Relaxed surfaces of TiWO4 (Cmmm)

Miller indices refer to the conventional cell with roughly a = 6.5 Å, b = 6.7 Å, c = 3.0 Å. A slab's termination, or an adsorbate's site, needn't be the most stable one. Unless it was free, the lattice is the bulk crystal's, which may come from another functional.

A (010) slab (24 O, 6 Ti and 6 W atoms, net moment 2 μB), relaxed in r2SCAN+U with the first 12 atoms held:
36
Lattice="6.0446 0 0 0 6.5663 0 0 0 24.2082" pbc="T T F"
O 0.071 0 6.24
O 3.15 0 6.23
W 4.57 0.002 7.324
O 4.589 2.059 7.346
O 4.589 4.509 7.348
O 1.564 2.051 7.4
O 1.564 4.517 7.4
W 1.537 0.001 7.529
Ti 0.033 3.285 7.673
Ti 3.056 3.284 7.673
O 3.071 0 8.831
O 5.929 0.002 8.831
O 3.034 3.283 9.448
O 6.043 3.283 9.449
Ti 3.036 0.001 10.875
Ti 6.028 0 10.868
O 1.51 1.23 10.876
O 4.531 1.242 10.875
W 1.508 3.284 10.888
W 4.531 3.284 10.887
O 1.509 5.337 10.876
O 4.532 5.325 10.875
O 3.021 3.284 12.326
O 6.028 3.284 12.328
O 3.136 0 12.911
O 5.992 0.002 12.911
Ti 2.985 3.282 14.104
Ti 6.006 3.283 14.105
W 1.479 6.565 14.209
W 4.49 -0.001 14.423
O 1.455 2.05 14.368
O 4.473 2.059 14.425
O 1.455 4.516 14.369
O 4.474 4.507 14.426
O 2.946 0.001 15.503
O 5.915 0 15.512

A (010) slab with H added as an adsorbate (1 H, 24 O, 6 Ti and 6 W atoms, net moment 1 μB), relaxed in r2SCAN+U with the first 12 atoms held:
37
Lattice="6.0446 0 0 0 6.5663 0 0 0 24.2082" pbc="T T F"
O 0.071 0 6.24
O 3.15 0 6.23
W 4.57 0.002 7.324
O 4.589 2.059 7.346
O 4.589 4.509 7.348
O 1.564 2.051 7.4
O 1.564 4.517 7.4
W 1.537 0.001 7.529
Ti 0.033 3.285 7.673
Ti 3.056 3.284 7.673
O 3.071 0 8.831
O 5.929 0.002 8.831
O 0 3.293 9.451
O 3.047 3.297 9.453
Ti 3.043 0.012 10.843
O 1.512 1.246 10.845
Ti 0.008 0.016 10.923
O 4.505 1.254 10.887
W 1.518 3.293 10.881
W 4.544 3.295 10.894
O 1.508 5.344 10.867
O 4.523 5.338 10.915
O 0.013 3.277 12.344
O 3.023 3.293 12.332
O 3.01 0.035 12.943
O 0 0.059 12.872
Ti 0.002 3.289 14.108
Ti 3.021 3.32 14.106
W 1.499 0.02 14.313
W 4.541 0.025 14.312
O 1.536 2.078 14.439
O 1.51 4.539 14.409
O 4.54 4.544 14.389
O 4.513 2.081 14.451
O 6.042 0.058 15.562
O 3.017 6.479 15.788
H 3.023 0.544 16.513

A (010) slab with H added as an adsorbate (1 H, 24 O, 6 Ti and 6 W atoms, net moment 3 μB), relaxed in r2SCAN+U with the first 12 atoms held:
37
Lattice="6.0446 0 0 0 6.5663 0 0 0 24.2082" pbc="T T F"
O 0.071 0 6.24
O 3.15 0 6.23
W 4.57 0.002 7.324
O 4.589 2.059 7.346
O 4.589 4.509 7.348
O 1.564 2.051 7.4
O 1.564 4.517 7.4
W 1.537 0.001 7.529
Ti 0.033 3.285 7.673
Ti 3.056 3.284 7.673
O 3.071 0 8.831
O 5.929 0.002 8.831
O 3.047 3.295 9.449
O 6.038 3.292 9.446
O 1.513 1.239 10.84
Ti 3.031 0.008 10.85
Ti 6.04 0.013 10.879
O 4.51 1.247 10.889
W 1.51 3.289 10.879
W 4.542 3.291 10.9
O 1.51 5.343 10.865
O 4.529 5.337 10.917
O 0.01 3.269 12.342
O 3.011 3.277 12.322
O 0.028 0.063 12.882
O 3.018 0.042 12.961
Ti 3.001 3.297 14.103
Ti 6.029 3.278 14.119
W 4.538 0.007 14.292
W 1.457 6.566 14.304
O 4.491 2.07 14.448
O 1.484 4.508 14.427
O 4.496 4.522 14.384
O 1.5 2.073 14.467
O 5.981 6.553 15.546
O 2.969 6.491 15.731
H 2.989 0.671 16.34

A (010) slab with H added as an adsorbate (1 H, 24 O, 6 Ti and 6 W atoms, net moment 3 μB), relaxed in r2SCAN+U with the first 12 atoms held:
37
Lattice="6.0446 0 0 0 6.5663 0 0 0 24.2082" pbc="T T F"
O 0.071 0 6.24
O 3.15 0 6.23
W 4.57 0.002 7.324
O 4.589 2.059 7.346
O 4.589 4.509 7.348
O 1.564 2.051 7.4
O 1.564 4.517 7.4
W 1.537 0.001 7.529
Ti 0.033 3.285 7.673
Ti 3.056 3.284 7.673
O 3.071 0 8.831
O 5.929 0.002 8.831
O 3.051 3.285 9.449
O 0.004 3.287 9.454
Ti 6.039 6.565 10.825
Ti 3.033 0.006 10.928
O 1.489 1.234 10.856
O 4.53 1.241 10.901
W 1.526 3.284 10.884
W 4.542 3.283 10.896
O 1.489 5.334 10.867
O 4.545 5.328 10.906
O 0.013 3.282 12.332
O 3.03 3.279 12.349
O 3.016 0.008 12.875
O 6.027 0.022 12.966
Ti 0.001 3.326 14.111
Ti 3.035 3.318 14.114
W 1.514 0.035 14.302
W 4.513 0.041 14.325
O 1.511 4.543 14.401
O 4.551 4.531 14.409
O 1.511 2.072 14.471
O 4.569 2.078 14.457
O 3.047 6.516 15.544
O 6.034 0.013 15.781
H 0.011 0.715 16.438

A (010) slab with H added as an adsorbate (1 H, 24 O, 6 Ti and 6 W atoms, net moment 3 μB), relaxed in r2SCAN+U with the first 12 atoms held:
37
Lattice="6.0446 0 0 0 6.5663 0 0 0 24.2082" pbc="T T F"
O 0.071 0 6.24
O 3.15 0 6.23
W 4.57 0.002 7.324
O 4.589 2.059 7.346
O 4.589 4.509 7.348
O 1.564 2.051 7.4
O 1.564 4.517 7.4
W 1.537 0.001 7.529
Ti 0.033 3.285 7.673
Ti 3.056 3.284 7.673
O 3.071 0 8.831
O 5.929 0.002 8.831
O 3.043 3.294 9.441
O 6.039 3.291 9.447
Ti 3.033 0.003 10.866
Ti 6.026 0.014 10.863
O 1.512 1.232 10.865
O 4.515 1.242 10.875
W 1.514 3.287 10.878
W 4.533 3.283 10.894
O 1.503 5.344 10.9
O 4.543 5.332 10.907
O 0.009 3.257 12.32
O 3.009 3.258 12.332
O 3.115 0.022 12.944
O 5.99 0.095 12.948
Ti 5.891 3.34 14.107
Ti 3.039 3.376 14.108
W 1.445 6.44 14.222
W 4.434 0.083 14.461
O 1.468 4.492 14.451
O 4.381 4.608 14.459
O 4.369 2.093 14.553
O 1.474 2.026 14.664
O 5.88 6.546 15.533
O 2.892 0.056 15.558
H 1.538 1.889 15.62

A (010) slab with H added as an adsorbate (1 H, 24 O, 6 Ti and 6 W atoms, net moment 3 μB), relaxed in r2SCAN+U with the first 12 atoms held:
37
Lattice="6.0446 0 0 0 6.5663 0 0 0 24.2082" pbc="T T F"
O 0.071 0 6.24
O 3.15 0 6.23
W 4.57 0.002 7.324
O 4.589 2.059 7.346
O 4.589 4.509 7.348
O 1.564 2.051 7.4
O 1.564 4.517 7.4
W 1.537 0.001 7.529
Ti 0.033 3.285 7.673
Ti 3.056 3.284 7.673
O 3.071 0 8.831
O 5.929 0.002 8.831
O 0.002 3.294 9.453
O 3.042 3.302 9.453
O 4.515 1.258 10.843
Ti 3.047 0.02 10.871
Ti 6.033 0.016 10.907
O 1.516 1.244 10.863
W 1.516 3.296 10.882
W 4.54 3.291 10.891
O 1.506 5.348 10.907
O 4.534 5.33 10.886
O 3.016 3.29 12.349
O 0.01 3.268 12.35
O 3.16 0.065 12.905
O 5.941 0.086 12.877
Ti 3.057 3.447 14.114
Ti 5.968 3.37 14.109
W 1.519 6.454 14.158
W 4.524 0.123 14.441
O 4.535 4.61 14.355
O 4.478 2.16 14.535
O 1.458 4.437 14.511
O 1.512 2.023 14.606
O 3.039 0.005 15.523
O 5.991 0.044 15.499
H 1.553 1.861 15.563

A (010) slab with H added as an adsorbate (1 H, 24 O, 6 Ti and 6 W atoms, net moment 1 μB), relaxed in r2SCAN+U with the first 12 atoms held:
37
Lattice="6.0446 0 0 0 6.5663 0 0 0 24.2082" pbc="T T F"
O 0.071 0 6.24
O 3.15 0 6.23
W 4.57 0.002 7.324
O 4.589 2.059 7.346
O 4.589 4.509 7.348
O 1.564 2.051 7.4
O 1.564 4.517 7.4
W 1.537 0.001 7.529
Ti 0.033 3.285 7.673
Ti 3.056 3.284 7.673
O 3.071 0 8.831
O 5.929 0.002 8.831
O 0.004 3.298 9.441
O 3.034 3.288 9.444
Ti 3.034 0.023 10.859
O 1.499 1.232 10.875
O 4.53 1.245 10.866
W 1.511 3.285 10.888
W 4.537 3.289 10.878
O 1.516 5.345 10.907
O 4.525 5.336 10.908
Ti 6.027 6.565 10.877
O 3.034 3.254 12.311
O 6.026 3.262 12.327
O 5.972 0.028 12.946
O 3.137 0.106 12.97
Ti 0.032 3.396 14.101
Ti 2.892 3.355 14.095
W 1.443 0.111 14.267
O 1.383 4.639 14.373
W 4.459 6.466 14.438
O 1.367 2.098 14.509
O 4.51 4.496 14.476
O 4.487 2.063 14.747
O 5.874 0.03 15.562
O 2.926 6.527 15.552
H 4.524 2.04 15.714

A (010) slab with H added as an adsorbate (1 H, 24 O, 6 Ti and 6 W atoms, net moment 1 μB), relaxed in r2SCAN+U with the first 12 atoms held:
37
Lattice="6.0446 0 0 0 6.5663 0 0 0 24.2082" pbc="T T F"
O 0.071 0 6.24
O 3.15 0 6.23
W 4.57 0.002 7.324
O 4.589 2.059 7.346
O 4.589 4.509 7.348
O 1.564 2.051 7.4
O 1.564 4.517 7.4
W 1.537 0.001 7.529
Ti 0.033 3.285 7.673
Ti 3.056 3.284 7.673
O 3.071 0 8.831
O 5.929 0.002 8.831
O 0.002 3.287 9.44
O 3.048 3.289 9.444
Ti 3.052 0.008 10.815
O 1.505 1.228 10.868
O 4.503 1.24 10.888
W 1.52 3.283 10.89
W 4.546 3.286 10.901
O 1.505 5.343 10.889
O 4.516 5.334 10.905
Ti 0.007 6.565 10.865
O 0.018 3.261 12.332
O 3.02 3.282 12.312
O 5.987 0.029 12.903
O 3.089 0.04 13.037
Ti 0 3.279 14.119
Ti 2.995 3.314 14.127
W 1.526 0.008 14.267
W 4.643 0.014 14.371
O 4.582 4.563 14.419
O 1.442 2.009 14.546
O 4.566 2.037 14.488
O 1.42 4.582 14.492
O 5.971 6.547 15.6
O 3.085 0.02 15.723
H 3.038 0.819 16.261

A (010) slab with H added as an adsorbate (1 H, 24 O, 6 Ti and 6 W atoms, net moment 3 μB), relaxed in r2SCAN+U with the first 12 atoms held:
37
Lattice="6.0446 0 0 0 6.5663 0 0 0 24.2082" pbc="T T F"
O 0.071 0 6.24
O 3.15 0 6.23
W 4.57 0.002 7.324
O 4.589 2.059 7.346
O 4.589 4.509 7.348
O 1.564 2.051 7.4
O 1.564 4.517 7.4
W 1.537 0.001 7.529
Ti 0.033 3.285 7.673
Ti 3.056 3.284 7.673
O 3.071 0 8.831
O 5.929 0.002 8.831
O 3.043 3.286 9.44
O 6.039 3.286 9.446
Ti 3.044 0.005 10.811
O 1.511 1.223 10.873
O 4.513 1.234 10.888
W 1.514 3.28 10.887
W 4.535 3.281 10.906
O 1.511 5.338 10.885
O 4.525 5.33 10.899
Ti 6.043 6.56 10.876
O 3.012 3.269 12.334
O 6.042 3.266 12.319
O 6.013 0.02 12.921
O 3.122 0.022 12.992
Ti 0.019 3.281 14.129
Ti 3.001 3.307 14.124
W 1.567 0.007 14.258
W 4.61 0.011 14.37
O 4.451 4.547 14.421
O 4.455 2.014 14.477
O 1.553 4.574 14.486
O 1.561 1.992 14.553
O 5.989 6.51 15.544
O 3.095 0.013 15.755
H 3.043 0.844 16.245

A (010) slab with H added as an adsorbate (1 H, 24 O, 6 Ti and 6 W atoms, net moment 3 μB), relaxed in r2SCAN+U with the first 12 atoms held:
37
Lattice="6.0446 0 0 0 6.5663 0 0 0 24.2082" pbc="T T F"
O 0.071 0 6.24
O 3.15 0 6.23
W 4.57 0.002 7.324
O 4.589 2.059 7.346
O 4.589 4.509 7.348
O 1.564 2.051 7.4
O 1.564 4.517 7.4
W 1.537 0.001 7.529
Ti 0.033 3.285 7.673
Ti 3.056 3.284 7.673
O 3.071 0 8.831
O 5.929 0.002 8.831
O 0.002 3.289 9.445
O 3.052 3.286 9.44
Ti 6.038 6.565 10.816
Ti 3.041 0.007 10.863
O 1.487 1.227 10.866
O 4.52 1.237 10.888
W 1.525 3.283 10.887
W 4.545 3.284 10.906
O 1.49 5.342 10.887
O 4.533 5.333 10.902
O 0.015 3.269 12.315
O 3.025 3.271 12.334
O 3.063 0.035 12.908
O 5.961 0.03 13.018
Ti 0.046 3.303 14.129
Ti 3.025 3.308 14.122
W 1.491 0.025 14.263
W 4.431 0.021 14.367
O 4.507 4.558 14.426
O 4.524 2.039 14.466
O 1.593 4.594 14.487
O 1.598 2.017 14.563
O 3.1 6.54 15.588
O 5.981 0.024 15.726
H 6.021 0.824 16.264

A (010) slab with H added as an adsorbate (1 H, 24 O, 6 Ti and 6 W atoms, net moment 1 μB), relaxed in r2SCAN+U with the first 12 atoms held:
37
Lattice="6.0446 0 0 0 6.5663 0 0 0 24.2082" pbc="T T F"
O 0.071 0 6.24
O 3.15 0 6.23
W 4.57 0.002 7.324
O 4.589 2.059 7.346
O 4.589 4.509 7.348
O 1.564 2.051 7.4
O 1.564 4.517 7.4
W 1.537 0.001 7.529
Ti 0.033 3.285 7.673
Ti 3.056 3.284 7.673
O 3.071 0 8.831
O 5.929 0.002 8.831
O 0.005 3.266 9.439
O 3.049 3.268 9.444
Ti 6.033 6.546 10.805
O 1.488 1.205 10.87
O 4.519 1.216 10.894
W 1.523 3.262 10.889
W 4.546 3.263 10.899
O 1.49 5.321 10.888
O 4.534 5.31 10.906
Ti 3.036 6.552 10.884
O 0.019 3.247 12.327
O 3.025 3.263 12.314
O 3.054 0.036 12.929
O 5.951 0.028 13.002
Ti 0.007 3.302 14.114
Ti 3.005 3.282 14.124
W 1.454 0.009 14.273
W 4.454 0.013 14.374
O 4.597 4.562 14.419
O 1.447 2.008 14.542
O 4.607 2.008 14.468
O 1.425 4.577 14.465
O 3.066 6.493 15.552
O 5.961 0.02 15.766
H 5.997 0.835 16.283

A (010) slab with H added as an adsorbate (1 H, 24 O, 6 Ti and 6 W atoms, net moment 3 μB), relaxed in r2SCAN+U with the first 12 atoms held:
37
Lattice="6.0446 0 0 0 6.5663 0 0 0 24.2082" pbc="T T F"
O 0.071 0 6.24
O 3.15 0 6.23
W 4.57 0.002 7.324
O 4.589 2.059 7.346
O 4.589 4.509 7.348
O 1.564 2.051 7.4
O 1.564 4.517 7.4
W 1.537 0.001 7.529
Ti 0.033 3.285 7.673
Ti 3.056 3.284 7.673
O 3.071 0 8.831
O 5.929 0.002 8.831
O 0.006 3.289 9.45
O 3.05 3.288 9.445
Ti 0.003 0.002 10.839
Ti 3.054 0.006 10.885
O 1.489 1.232 10.87
O 4.523 1.244 10.863
W 1.53 3.285 10.885
W 4.543 3.285 10.896
O 1.488 5.339 10.887
O 4.524 5.328 10.878
O 0.02 3.28 12.322
O 3.03 3.271 12.341
O 3.103 0.024 12.889
O 5.892 0.032 12.942
Ti 0.035 3.319 14.103
Ti 3.021 3.292 14.122
W 1.518 0.019 14.259
W 4.504 0.021 14.332
O 1.532 4.51 14.414
O 4.562 4.532 14.405
O 1.519 2.096 14.48
O 4.573 2.07 14.457
O 3.166 6.555 15.549
O 6.009 6.566 15.741
H 0.003 0.778 16.306

A (010) slab with H added as an adsorbate (1 H, 24 O, 6 Ti and 6 W atoms, net moment 3 μB), relaxed in r2SCAN+U with the first 12 atoms held:
37
Lattice="6.0446 0 0 0 6.5663 0 0 0 24.2082" pbc="T T F"
O 0.071 0 6.24
O 3.15 0 6.23
W 4.57 0.002 7.324
O 4.589 2.059 7.346
O 4.589 4.509 7.348
O 1.564 2.051 7.4
O 1.564 4.517 7.4
W 1.537 0.001 7.529
Ti 0.033 3.285 7.673
Ti 3.056 3.284 7.673
O 3.071 0 8.831
O 5.929 0.002 8.831
O 0 3.287 9.447
O 3.044 3.292 9.448
Ti 3.041 0.01 10.847
Ti 6.036 0.001 10.876
O 1.512 1.233 10.869
O 4.517 1.245 10.859
W 1.513 3.286 10.884
W 4.544 3.286 10.894
O 1.51 5.342 10.889
O 4.522 5.33 10.878
O 0.007 3.272 12.337
O 3.02 3.28 12.322
O 5.95 0.031 12.879
O 3.161 0.038 12.951
Ti 0.009 3.299 14.118
Ti 2.996 3.322 14.102
W 1.492 0.023 14.257
W 4.567 0.028 14.33
O 1.494 4.515 14.41
O 4.511 4.538 14.398
O 1.507 2.102 14.479
O 4.5 2.075 14.453
O 5.888 6.565 15.563
O 3.051 0.003 15.728
H 3.015 0.779 16.297

A (010) slab (24 O, 6 Ti and 6 W atoms, net moment 2 μB), relaxed in r2SCAN+U with the first 12 atoms held:
36
Lattice="6.0446 0 0 0 6.5663 0 0 0 24.2082" pbc="T T F"
O 0.071 0 6.24
O 3.15 0 6.23
W 4.57 0.002 7.324
O 4.589 2.059 7.346
O 4.589 4.509 7.348
O 1.564 2.051 7.4
O 1.564 4.517 7.4
W 1.537 0.001 7.529
Ti 0.033 3.285 7.673
Ti 3.056 3.284 7.673
O 3.071 0 8.831
O 5.929 0.002 8.831
O 3.051 3.285 9.447
O 0.016 3.285 9.45
Ti 0.016 0.005 10.865
O 1.49 1.234 10.875
O 4.513 1.245 10.873
W 1.535 3.285 10.888
W 4.554 3.285 10.887
O 1.489 5.337 10.877
O 4.514 5.324 10.875
Ti 3.068 6.565 10.875
O 0.016 3.285 12.323
O 3.054 3.285 12.33
O 3.065 0.002 12.91
O 5.919 0.004 12.908
Ti 0.043 3.287 14.102
Ti 3.066 3.285 14.106
W 1.539 0.002 14.209
W 4.581 0.003 14.422
O 1.57 2.053 14.37
O 4.599 2.062 14.426
O 1.571 4.519 14.37
O 4.598 4.51 14.424
O 0.076 0.001 15.51
O 3.15 0.003 15.504
